Relaxed structures from a DFT study of an adlayer of MoCp on Si-terminated tetragonal MoSi2(112)

They can include metastable forms and reference structures, such as a clean host or a free molecule. Learned potentials proposed many of the starting structures, and made any amorphous part.

A slab (C20H20Mo36Si80), relaxed in rev-vdW-DF2 with the first 64 atoms held:
156
Lattice="12.8556 0 0 -0.0108 12.8556 0 0 0 27.5" pbc="T T F"
Si 0.033 0.033 6
Si 6.461 0.033 6
Si 3.244 3.247 6
Si 9.672 3.247 6
Si 0.028 6.461 6
Si 6.456 6.461 6
Si 3.239 9.675 6
Si 9.667 9.675 6
Si 4.03 0.817 6.673
Si 10.458 0.817 6.673
Si 0.814 4.031 6.673
Si 7.242 4.031 6.673
Si 4.025 7.245 6.673
Si 10.453 7.245 6.673
Si 0.808 10.459 6.673
Si 7.236 10.459 6.673
Mo 1.63 1.631 7.321
Mo 8.058 1.631 7.321
Mo 4.841 4.845 7.321
Mo 11.269 4.845 7.321
Mo 1.624 8.059 7.321
Mo 8.052 8.059 7.321
Mo 4.836 11.273 7.321
Mo 11.263 11.273 7.321
Si 5.657 2.445 7.968
Si 12.085 2.445 7.968
Si 2.44 5.659 7.968
Si 8.868 5.659 7.968
Si 5.652 8.873 7.968
Si 12.079 8.873 7.968
Si 2.435 12.087 7.968
Si 8.863 12.087 7.968
Si 0.015 0.015 8.641
Si 6.443 0.015 8.641
Si 3.226 3.229 8.641
Si 9.654 3.229 8.641
Si 0.01 6.443 8.641
Si 6.438 6.443 8.641
Si 3.221 9.657 8.641
Si 9.649 9.657 8.641
Mo 4.042 0.829 9.289
Mo 10.47 0.829 9.289
Mo 0.826 4.043 9.289
Mo 7.253 4.043 9.289
Mo 4.037 7.257 9.289
Mo 10.465 7.257 9.289
Mo 0.82 10.471 9.289
Mo 7.248 10.471 9.289
Si 1.642 1.643 9.937
Si 8.069 1.643 9.937
Si 4.853 4.857 9.937
Si 11.281 4.857 9.937
Si 1.636 8.071 9.937
Si 8.064 8.071 9.937
Si 4.847 11.285 9.937
Si 11.275 11.285 9.937
Si 5.639 2.427 10.609
Si 12.066 2.427 10.609
Si 2.422 5.641 10.609
Si 8.85 5.641 10.609
Si 5.633 8.855 10.609
Si 12.061 8.855 10.609
Si 2.417 12.069 10.609
Si 8.845 12.069 10.609
Mo 0.019 0.018 11.227
Mo 6.446 0.018 11.227
Mo 0.013 6.446 11.228
Mo 6.441 6.446 11.227
Mo 3.229 3.232 11.319
Mo 9.657 3.231 11.317
Mo 3.223 9.659 11.317
Mo 9.652 9.659 11.319
Si 4.043 0.826 11.861
Si 10.471 0.825 11.862
Si 0.822 4.044 11.862
Si 7.25 4.043 11.861
Si 4.038 7.253 11.86
Si 10.466 7.253 11.862
Si 0.817 10.472 11.86
Si 7.245 10.471 11.861
Si 4.85 4.855 12.6
Si 11.279 4.855 12.6
Si 4.845 11.281 12.599
Si 11.274 11.282 12.6
Si 1.621 1.623 12.69
Si 8.05 1.623 12.693
Si 1.614 8.048 12.686
Si 8.044 8.05 12.691
Mo 5.645 2.409 13.162
Mo 12.071 2.408 13.163
Mo 2.404 5.647 13.165
Mo 8.832 5.645 13.163
Mo 5.641 8.838 13.163
Mo 12.067 8.836 13.164
Mo 2.4 12.076 13.164
Mo 8.827 12.074 13.163
Si 0.063 0.063 13.885
Si 6.489 0.06 13.883
Si 0.058 6.491 13.89
Si 6.486 6.491 13.884
Si 3.275 3.276 14.031
Si 9.702 3.276 14.026
Si 3.265 9.7 14.025
Si 9.697 9.705 14.03
Si 4.004 0.743 14.326
Si 10.425 0.74 14.327
Si 0.742 3.993 14.327
Si 7.164 3.998 14.326
Si 3.991 7.178 14.322
Si 10.416 7.171 14.327
Si 0.742 10.423 14.322
Si 7.162 10.431 14.326
Mo 4.867 4.899 15.161
Mo 11.309 4.881 15.162
Mo 4.861 11.298 15.161
Mo 11.319 11.298 15.16
H 2.499 5.111 17.03
H 11.4 8.918 17.025
H 3.177 9.545 17.046
H 10.947 2.534 17.051
H 3.85 2.768 17.103
C 11.091 3.611 17.093
C 4.294 3.761 17.119
H 8.988 4.4 17.061
C 10.056 4.597 17.098
C 3.578 4.996 17.09
H 5.859 9.184 17.106
C 11.349 10.002 17.085
C 5.341 10.14 17.13
C 3.929 10.33 17.091
H 9.141 10.4 17.101
C 10.157 10.788 17.117
C 3.677 11.733 17.125
H 2.7 12.209 17.093
C 5.687 4.064 17.186
C 12.348 4.289 17.172
C 5.834 5.488 17.205
C 12.09 5.694 17.212
C 10.674 5.883 17.178
C 4.53 6.065 17.158
H 4.295 7.124 17.233
H 0.658 10.595 17.227
C 12.47 10.89 17.153
C 5.965 11.428 17.215
C 10.539 12.161 17.189
C 11.969 12.226 17.205
C 4.936 12.412 17.213
H 9.869 0.15 17.265
H 12.578 0.277 17.268
H 5.096 0.63 17.3
H 6.493 3.338 17.25
H 0.465 3.812 17.255
H 6.773 6.034 17.267
H 12.84 6.481 17.28
H 10.15 6.833 17.262
H 7.031 11.621 17.301

A slab (C25H25Mo37Si80), relaxed in rev-vdW-DF2 with the first 64 atoms held:
167
Lattice="12.8556 0 0 -0.0108 12.8556 0 0 0 27.5" pbc="T T F"
Si 0.033 0.033 6
Si 6.461 0.033 6
Si 3.244 3.247 6
Si 9.672 3.247 6
Si 0.028 6.461 6
Si 6.456 6.461 6
Si 3.239 9.675 6
Si 9.667 9.675 6
Si 4.03 0.817 6.673
Si 10.458 0.817 6.673
Si 0.814 4.031 6.673
Si 7.242 4.031 6.673
Si 4.025 7.245 6.673
Si 10.453 7.245 6.673
Si 0.808 10.459 6.673
Si 7.236 10.459 6.673
Mo 1.63 1.631 7.321
Mo 8.058 1.631 7.321
Mo 4.841 4.845 7.321
Mo 11.269 4.845 7.321
Mo 1.624 8.059 7.321
Mo 8.052 8.059 7.321
Mo 4.836 11.273 7.321
Mo 11.263 11.273 7.321
Si 5.657 2.445 7.968
Si 12.085 2.445 7.968
Si 2.44 5.659 7.968
Si 8.868 5.659 7.968
Si 5.652 8.873 7.968
Si 12.079 8.873 7.968
Si 2.435 12.087 7.968
Si 8.863 12.087 7.968
Si 0.015 0.015 8.641
Si 6.443 0.015 8.641
Si 3.226 3.229 8.641
Si 9.654 3.229 8.641
Si 0.01 6.443 8.641
Si 6.438 6.443 8.641
Si 3.221 9.657 8.641
Si 9.649 9.657 8.641
Mo 4.042 0.829 9.289
Mo 10.47 0.829 9.289
Mo 0.826 4.043 9.289
Mo 7.253 4.043 9.289
Mo 4.037 7.257 9.289
Mo 10.465 7.257 9.289
Mo 0.82 10.471 9.289
Mo 7.248 10.471 9.289
Si 1.642 1.643 9.937
Si 8.069 1.643 9.937
Si 4.853 4.857 9.937
Si 11.281 4.857 9.937
Si 1.636 8.071 9.937
Si 8.064 8.071 9.937
Si 4.847 11.285 9.937
Si 11.275 11.285 9.937
Si 5.639 2.427 10.609
Si 12.066 2.427 10.609
Si 2.422 5.641 10.609
Si 8.85 5.641 10.609
Si 5.633 8.855 10.609
Si 12.061 8.855 10.609
Si 2.417 12.069 10.609
Si 8.845 12.069 10.609
Mo 0.02 0.022 11.208
Mo 6.45 0.011 11.234
Mo 0.007 6.449 11.229
Mo 3.231 3.234 11.283
Mo 9.656 3.226 11.316
Mo 6.442 6.447 11.27
Mo 3.217 9.657 11.31
Mo 9.66 9.669 11.268
Si 4.05 0.813 11.819
Si 0.81 4.05 11.825
Si 0.801 10.471 11.848
Si 10.467 0.814 11.859
Si 7.269 4.043 11.886
Si 4.038 7.27 11.885
Si 10.456 7.268 11.931
Si 7.26 10.464 11.93
Si 4.846 4.846 12.598
Si 11.262 4.867 12.613
Si 8.066 8.075 12.62
Si 4.856 11.267 12.613
Si 11.27 11.28 12.6
Si 1.614 1.617 12.661
Si 8.052 1.613 12.706
Si 1.607 8.047 12.695
Mo 12.07 2.403 13.134
Mo 2.397 12.074 13.117
Mo 5.644 2.413 13.151
Mo 2.411 5.643 13.155
Mo 8.846 5.64 13.206
Mo 12.056 8.842 13.169
Mo 5.628 8.851 13.2
Mo 8.834 12.068 13.177
Si 6.487 0.047 13.906
Si 0.077 0.068 13.858
Si 3.233 3.231 13.902
Si 0.039 6.494 13.885
Si 9.728 3.284 14.032
Si 6.485 6.482 14
Si 3.268 9.722 14.009
Si 9.721 9.726 14.112
Si 3.981 0.77 14.235
Si 0.764 3.975 14.247
Si 10.431 0.741 14.317
Si 0.763 10.398 14.292
Si 7.122 4.005 14.372
Si 4.012 7.105 14.373
Si 10.382 7.168 14.505
Si 7.132 10.419 14.496
Mo 4.734 4.715 15.194
Mo 11.43 4.815 15.179
Mo 8.025 8.086 15.185
Mo 11.392 11.346 15.169
Mo 4.735 11.435 15.189
H 2.732 2.725 16.421
H 2.044 11.868 16.405
H 6.386 6.089 16.571
H 5.502 8.613 16.638
C 3.484 3.454 16.715
H 3.726 1.032 16.825
H 5.39 2.254 16.835
C 3.06 11.758 16.76
H 11.299 2.325 16.889
H 0.851 3.517 16.886
C 12.752 4.03 16.948
H 2.303 5.355 16.881
C 6.963 6.946 16.856
C 6.505 8.284 16.888
C 3.982 12.841 16.888
C 4.864 3.192 16.971
C 11.477 3.389 17.009
C 3.243 4.831 16.996
H 0.164 0.297 17.088
H 11.402 9.092 17.122
C 12.65 10.93 17.101
C 12.31 12.318 17.104
C 12.551 5.429 17.156
H 8.929 6.029 17.187
H 0.457 6.205 17.177
C 8.336 6.925 17.165
C 7.622 9.107 17.241
H 3.278 9.567 17.2
C 11.442 10.176 17.151
H 0.79 10.503 17.154
C 3.72 10.561 17.152
C 10.35 11.097 17.216
C 10.888 12.417 17.189
H 10.316 0.474 17.285
C 10.494 4.383 17.283
H 9.299 10.859 17.274
C 5.23 12.308 17.331
H 9.436 4.179 17.428
C 11.165 5.644 17.373
C 8.754 8.263 17.417
H 7.593 10.178 17.4
C 5.456 4.391 17.451
C 4.456 5.407 17.463
C 5.05 10.91 17.516
H 6.142 0.018 17.559
H 10.738 6.604 17.633
H 6.483 4.484 17.791
H 4.579 6.431 17.8
H 9.726 8.58 17.764
H 5.762 10.245 17.975

A slab (C25H25Mo37Si80), relaxed in rev-vdW-DF2 with the first 64 atoms held:
167
Lattice="12.8556 0 0 -0.0108 12.8556 0 0 0 27.5" pbc="T T F"
Si 0.033 0.033 6
Si 6.461 0.033 6
Si 3.244 3.247 6
Si 9.672 3.247 6
Si 0.028 6.461 6
Si 6.456 6.461 6
Si 3.239 9.675 6
Si 9.667 9.675 6
Si 4.03 0.817 6.673
Si 10.458 0.817 6.673
Si 0.814 4.031 6.673
Si 7.242 4.031 6.673
Si 4.025 7.245 6.673
Si 10.453 7.245 6.673
Si 0.808 10.459 6.673
Si 7.236 10.459 6.673
Mo 1.63 1.631 7.321
Mo 8.058 1.631 7.321
Mo 4.841 4.845 7.321
Mo 11.269 4.845 7.321
Mo 1.624 8.059 7.321
Mo 8.052 8.059 7.321
Mo 4.836 11.273 7.321
Mo 11.263 11.273 7.321
Si 5.657 2.445 7.968
Si 12.085 2.445 7.968
Si 2.44 5.659 7.968
Si 8.868 5.659 7.968
Si 5.652 8.873 7.968
Si 12.079 8.873 7.968
Si 2.435 12.087 7.968
Si 8.863 12.087 7.968
Si 0.015 0.015 8.641
Si 6.443 0.015 8.641
Si 3.226 3.229 8.641
Si 9.654 3.229 8.641
Si 0.01 6.443 8.641
Si 6.438 6.443 8.641
Si 3.221 9.657 8.641
Si 9.649 9.657 8.641
Mo 4.042 0.829 9.289
Mo 10.47 0.829 9.289
Mo 0.826 4.043 9.289
Mo 7.253 4.043 9.289
Mo 4.037 7.257 9.289
Mo 10.465 7.257 9.289
Mo 0.82 10.471 9.289
Mo 7.248 10.471 9.289
Si 1.642 1.643 9.937
Si 8.069 1.643 9.937
Si 4.853 4.857 9.937
Si 11.281 4.857 9.937
Si 1.636 8.071 9.937
Si 8.064 8.071 9.937
Si 4.847 11.285 9.937
Si 11.275 11.285 9.937
Si 5.639 2.427 10.609
Si 12.066 2.427 10.609
Si 2.422 5.641 10.609
Si 8.85 5.641 10.609
Si 5.633 8.855 10.609
Si 12.061 8.855 10.609
Si 2.417 12.069 10.609
Si 8.845 12.069 10.609
Mo 9.669 3.237 11.219
Mo 9.645 9.667 11.227
Mo 0.007 0.016 11.269
Mo 6.469 0.022 11.256
Mo 3.23 3.227 11.271
Mo 6.437 6.443 11.276
Mo 0.009 6.453 11.282
Mo 3.23 9.663 11.276
Si 4.06 0.816 11.817
Si 10.444 0.826 11.81
Si 0.832 4.036 11.845
Si 10.436 7.263 11.829
Si 0.82 10.46 11.838
Si 7.255 4.044 11.919
Si 7.242 10.467 11.932
Si 4.052 7.265 11.962
Si 8.059 1.652 12.619
Si 4.843 4.852 12.62
Si 1.641 8.045 12.624
Si 8.03 8.069 12.61
Si 4.866 11.259 12.612
Si 11.248 4.851 12.673
Si 11.25 11.256 12.695
Si 1.65 1.627 12.77
Mo 12.056 2.421 13.141
Mo 12.034 8.853 13.126
Mo 2.409 12.046 13.149
Mo 5.655 2.415 13.18
Mo 2.403 5.634 13.191
Mo 8.84 5.623 13.151
Mo 5.627 8.851 13.224
Mo 8.844 12.055 13.156
Si 9.684 3.29 13.841
Si 0.051 0.019 13.85
Si 3.255 3.25 13.89
Si 0.014 6.493 13.937
Si 9.665 9.71 13.885
Si 6.603 0.08 14.145
Si 6.47 6.474 14.106
Si 3.296 9.66 14.102
Si 4.091 0.7 14.206
Si 10.436 0.765 14.223
Si 0.645 4.043 14.288
Si 10.362 7.218 14.258
Si 0.833 10.33 14.274
Si 7.17 3.943 14.494
Si 7.143 10.391 14.503
Si 3.879 7.137 14.579
Mo 8.332 1.659 15.222
Mo 4.766 4.748 15.193
Mo 1.44 8.078 15.24
Mo 8.158 8.053 15.181
Mo 4.787 11.39 15.191
H 11.558 8.742 16.288
H 3.328 2.348 16.492
H 11.035 0.799 16.606
H 2.143 4.714 16.643
H 12.318 6.138 16.639
H 2.645 0.131 16.706
H 10.377 3.415 16.703
C 12.495 8.386 16.701
C 10.028 1.196 16.756
C 3.825 3.278 16.754
H 8.009 5.596 16.833
C 9.7 2.584 16.891
C 3.186 4.54 16.883
C 0.05 7.029 16.852
H 2.571 10.332 16.86
C 3.488 12.343 16.905
H 5.962 2.691 17.025
C 8.119 6.662 17.002
C 3.445 10.933 17.021
C 8.873 0.431 17.138
H 5.206 0.915 17.052
C 5.196 3.451 17.078
H 10.341 6.882 17.073
C 9.365 7.353 17.062
H 8.807 12.201 17.149
C 4.838 12.752 17.096
H 6.004 7.414 17.165
C 7.069 7.623 17.166
C 9.091 8.744 17.229
C 0.688 9.226 17.174
C 4.155 5.491 17.331
C 7.679 8.903 17.306
H 9.824 9.541 17.333
H 0.62 10.308 17.269
C 4.756 10.457 17.313
C 8.367 2.669 17.379
C 1.352 7.04 17.415
C 5.623 11.595 17.362
C 7.863 1.345 17.549
C 5.398 4.811 17.459
H 5.027 9.418 17.474
H 7.171 9.833 17.497
H 3.971 6.531 17.58
C 1.759 8.386 17.601
H 6.68 11.615 17.601
H 7.862 3.585 17.664
H 1.888 6.177 17.769
H 6.311 5.236 17.854
H 6.918 1.078 18.005
H 2.68 8.698 18.081

A slab (C25H25Mo37Si80), relaxed in rev-vdW-DF2 with the first 64 atoms held:
167
Lattice="12.8556 0 0 -0.0108 12.8556 0 0 0 27.5" pbc="T T F"
Si 0.033 0.033 6
Si 6.461 0.033 6
Si 3.244 3.247 6
Si 9.672 3.247 6
Si 0.028 6.461 6
Si 6.456 6.461 6
Si 3.239 9.675 6
Si 9.667 9.675 6
Si 4.03 0.817 6.673
Si 10.458 0.817 6.673
Si 0.814 4.031 6.673
Si 7.242 4.031 6.673
Si 4.025 7.245 6.673
Si 10.453 7.245 6.673
Si 0.808 10.459 6.673
Si 7.236 10.459 6.673
Mo 1.63 1.631 7.321
Mo 8.058 1.631 7.321
Mo 4.841 4.845 7.321
Mo 11.269 4.845 7.321
Mo 1.624 8.059 7.321
Mo 8.052 8.059 7.321
Mo 4.836 11.273 7.321
Mo 11.263 11.273 7.321
Si 5.657 2.445 7.968
Si 12.085 2.445 7.968
Si 2.44 5.659 7.968
Si 8.868 5.659 7.968
Si 5.652 8.873 7.968
Si 12.079 8.873 7.968
Si 2.435 12.087 7.968
Si 8.863 12.087 7.968
Si 0.015 0.015 8.641
Si 6.443 0.015 8.641
Si 3.226 3.229 8.641
Si 9.654 3.229 8.641
Si 0.01 6.443 8.641
Si 6.438 6.443 8.641
Si 3.221 9.657 8.641
Si 9.649 9.657 8.641
Mo 4.042 0.829 9.289
Mo 10.47 0.829 9.289
Mo 0.826 4.043 9.289
Mo 7.253 4.043 9.289
Mo 4.037 7.257 9.289
Mo 10.465 7.257 9.289
Mo 0.82 10.471 9.289
Mo 7.248 10.471 9.289
Si 1.642 1.643 9.937
Si 8.069 1.643 9.937
Si 4.853 4.857 9.937
Si 11.281 4.857 9.937
Si 1.636 8.071 9.937
Si 8.064 8.071 9.937
Si 4.847 11.285 9.937
Si 11.275 11.285 9.937
Si 5.639 2.427 10.609
Si 12.066 2.427 10.609
Si 2.422 5.641 10.609
Si 8.85 5.641 10.609
Si 5.633 8.855 10.609
Si 12.061 8.855 10.609
Si 2.417 12.069 10.609
Si 8.845 12.069 10.609
Mo 0.01 0.019 11.237
Mo 6.441 6.434 11.24
Mo 0.016 6.45 11.202
Mo 6.45 0.023 11.271
Mo 3.223 3.228 11.296
Mo 9.666 3.243 11.269
Mo 3.228 9.664 11.295
Mo 9.65 9.653 11.298
Si 0.806 4.039 11.842
Si 4.043 7.244 11.833
Si 10.462 7.239 11.845
Si 0.811 10.477 11.833
Si 4.044 0.84 11.884
Si 10.458 0.845 11.935
Si 7.267 4.032 11.931
Si 7.26 10.474 11.878
Si 8.077 1.651 12.642
Si 4.854 4.835 12.608
Si 11.274 4.853 12.596
Si 4.847 11.28 12.605
Si 11.254 11.29 12.599
Si 1.609 1.617 12.711
Si 8.038 8.034 12.699
Si 1.616 8.05 12.667
Mo 2.399 5.646 13.112
Mo 12.07 8.834 13.12
Mo 5.632 2.42 13.207
Mo 12.061 2.414 13.175
Mo 8.834 5.639 13.177
Mo 5.643 8.836 13.153
Mo 2.404 12.073 13.165
Mo 8.842 12.067 13.205
Si 0.071 6.504 13.834
Si 0.024 0.051 13.907
Si 6.464 6.459 13.921
Si 3.241 9.668 13.931
Si 3.247 3.274 13.953
Si 9.697 9.682 13.962
Si 6.513 0.073 14.055
Si 9.741 3.316 14.13
Si 0.753 3.987 14.285
Si 3.978 7.188 14.264
Si 10.418 7.184 14.29
Si 0.745 10.427 14.264
Si 4.029 0.676 14.372
Si 7.13 10.435 14.353
Si 10.399 0.712 14.521
Si 7.119 3.991 14.502
Mo 8.082 1.687 15.219
Mo 4.669 4.937 15.19
Mo 11.398 4.973 15.166
Mo 11.345 11.149 15.166
Mo 4.787 11.16 15.202
H 2.021 5.803 16.323
H 2.667 9.344 16.515
H 5.565 1.377 16.648
H 5.291 8.585 16.646
H 12.532 8.731 16.59
H 2.619 3.171 16.7
C 2.949 5.399 16.709
H 9.822 8.979 16.716
C 11.976 9.628 16.846
C 3.517 9.977 16.766
H 7.321 12.202 16.829
C 6.61 1.467 16.921
C 3.271 4.025 16.875
C 4.877 9.557 16.89
C 10.562 9.754 16.896
C 7.55 0.387 17.017
C 12.604 4.549 17.132
C 12.393 5.957 17.072
C 4.081 6.174 17.105
C 10.991 6.197 17.123
H 0.312 6.72 17.054
C 3.464 11.36 17.122
H 2.584 11.997 17.121
C 7.318 2.678 17.192
H 11.193 2.837 17.227
H 6.92 3.68 17.245
C 11.331 3.912 17.197
H 0.704 4.045 17.211
H 9.248 4.824 17.225
C 10.326 4.938 17.192
H 10.512 7.165 17.198
H 4.092 7.251 17.209
C 12.547 10.899 17.171
C 10.254 11.095 17.235
C 8.813 0.947 17.342
H 0.751 11.11 17.275
C 4.599 3.95 17.363
C 5.643 10.657 17.364
H 9.244 11.455 17.373
C 11.483 11.812 17.411
H 9.738 0.434 17.534
C 8.66 2.342 17.459
C 5.117 5.276 17.492
C 4.773 11.772 17.508
H 6.69 10.598 17.645
H 5.074 3.036 17.679
H 11.615 12.845 17.724
H 9.414 3.015 17.818
H 6.086 5.562 17.895
H 5.035 12.739 17.916

A slab (C25H25Mo37Si80), relaxed in rev-vdW-DF2 with the first 64 atoms held:
167
Lattice="12.8556 0 0 -0.0108 12.8556 0 0 0 27.5" pbc="T T F"
Si 0.033 0.033 6
Si 6.461 0.033 6
Si 3.244 3.247 6
Si 9.672 3.247 6
Si 0.028 6.461 6
Si 6.456 6.461 6
Si 3.239 9.675 6
Si 9.667 9.675 6
Si 4.03 0.817 6.673
Si 10.458 0.817 6.673
Si 0.814 4.031 6.673
Si 7.242 4.031 6.673
Si 4.025 7.245 6.673
Si 10.453 7.245 6.673
Si 0.808 10.459 6.673
Si 7.236 10.459 6.673
Mo 1.63 1.631 7.321
Mo 8.058 1.631 7.321
Mo 4.841 4.845 7.321
Mo 11.269 4.845 7.321
Mo 1.624 8.059 7.321
Mo 8.052 8.059 7.321
Mo 4.836 11.273 7.321
Mo 11.263 11.273 7.321
Si 5.657 2.445 7.968
Si 12.085 2.445 7.968
Si 2.44 5.659 7.968
Si 8.868 5.659 7.968
Si 5.652 8.873 7.968
Si 12.079 8.873 7.968
Si 2.435 12.087 7.968
Si 8.863 12.087 7.968
Si 0.015 0.015 8.641
Si 6.443 0.015 8.641
Si 3.226 3.229 8.641
Si 9.654 3.229 8.641
Si 0.01 6.443 8.641
Si 6.438 6.443 8.641
Si 3.221 9.657 8.641
Si 9.649 9.657 8.641
Mo 4.042 0.829 9.289
Mo 10.47 0.829 9.289
Mo 0.826 4.043 9.289
Mo 7.253 4.043 9.289
Mo 4.037 7.257 9.289
Mo 10.465 7.257 9.289
Mo 0.82 10.471 9.289
Mo 7.248 10.471 9.289
Si 1.642 1.643 9.937
Si 8.069 1.643 9.937
Si 4.853 4.857 9.937
Si 11.281 4.857 9.937
Si 1.636 8.071 9.937
Si 8.064 8.071 9.937
Si 4.847 11.285 9.937
Si 11.275 11.285 9.937
Si 5.639 2.427 10.609
Si 12.066 2.427 10.609
Si 2.422 5.641 10.609
Si 8.85 5.641 10.609
Si 5.633 8.855 10.609
Si 12.061 8.855 10.609
Si 2.417 12.069 10.609
Si 8.845 12.069 10.609
Mo 6.45 6.438 11.225
Mo 0.018 6.459 11.217
Mo 0.012 0.02 11.268
Mo 6.448 0.024 11.278
Mo 3.226 3.229 11.275
Mo 9.661 3.254 11.256
Mo 9.649 9.648 11.269
Mo 3.23 9.658 11.28
Si 10.455 0.849 11.827
Si 4.042 7.229 11.821
Si 10.462 7.231 11.81
Si 0.809 10.48 11.848
Si 7.237 10.472 11.838
Si 0.826 4.044 11.917
Si 7.252 4.033 11.93
Si 4.051 0.843 11.965
Si 1.635 1.633 12.619
Si 8.048 1.661 12.618
Si 4.851 4.819 12.606
Si 11.287 4.843 12.624
Si 4.823 11.291 12.626
Si 1.633 8.039 12.667
Si 8.038 8.046 12.695
Si 11.261 11.294 12.784
Mo 2.404 5.633 13.149
Mo 5.63 8.822 13.121
Mo 12.054 8.847 13.142
Mo 8.82 12.063 13.147
Mo 5.635 2.418 13.224
Mo 12.055 2.444 13.183
Mo 8.836 5.636 13.159
Mo 2.41 12.05 13.194
Si 0.071 6.475 13.825
Si 0.034 0.04 13.88
Si 6.494 6.456 13.88
Si 3.289 9.66 13.937
Si 9.649 9.694 13.852
Si 6.449 0.083 14.099
Si 3.256 3.259 14.115
Si 10.344 0.864 14.229
Si 9.731 3.394 14.188
Si 4.025 7.136 14.239
Si 10.401 7.212 14.221
Si 0.86 10.254 14.292
Si 7.112 10.463 14.274
Si 7.178 3.935 14.495
Si 0.739 3.968 14.486
Si 3.916 0.673 14.588
Mo 1.502 1.564 15.189
Mo 8.173 1.58 15.206
Mo 4.85 4.932 15.174
Mo 11.335 5.12 15.233
Mo 4.868 11.094 15.248
H 4.13 8.358 16.384
H 12.44 12.317 16.42
H 12.634 7.613 16.527
H 11.788 2.096 16.636
H 8.045 11.808 16.61
C 0.25 0.286 16.696
C 4.432 9.336 16.739
C 12.064 6.732 16.822
H 9.947 7.487 16.775
H 10.409 0.189 16.872
C 9.437 0.667 16.946
C 12.747 1.651 16.872
C 10.639 6.654 16.897
H 6.666 9.177 16.895
H 2.179 12.108 16.924
C 8.171 12.854 16.865
C 1.627 0.161 17.017
C 5.76 9.768 17.007
H 2.456 10.296 17.021
H 2.773 3.907 17.082
C 3.712 4.438 17.139
C 3.878 5.848 17.112
C 5.28 6.129 17.148
H 3.073 6.579 17.095
C 3.538 10.385 17.081
H 6.086 0.744 17.213
C 7.153 0.944 17.186
H 5.198 2.768 17.19
C 5.003 3.835 17.188
C 5.975 4.893 17.201
C 12.593 5.476 17.212
H 5.747 7.107 17.172
C 9.182 2.029 17.28
H 7.054 4.814 17.275
H 0.798 5.263 17.302
C 10.289 5.339 17.332
C 2.118 1.432 17.444
C 1.035 2.351 17.359
H 9.924 2.802 17.414
C 7.782 2.188 17.456
C 11.499 4.615 17.544
H 9.28 4.985 17.523
C 5.678 11.085 17.534
C 4.316 11.478 17.564
H 1.042 3.379 17.693
H 3.115 1.653 17.813
H 7.294 3.076 17.824
H 6.503 11.647 17.942
H 11.591 3.633 17.991
H 3.948 12.411 17.976
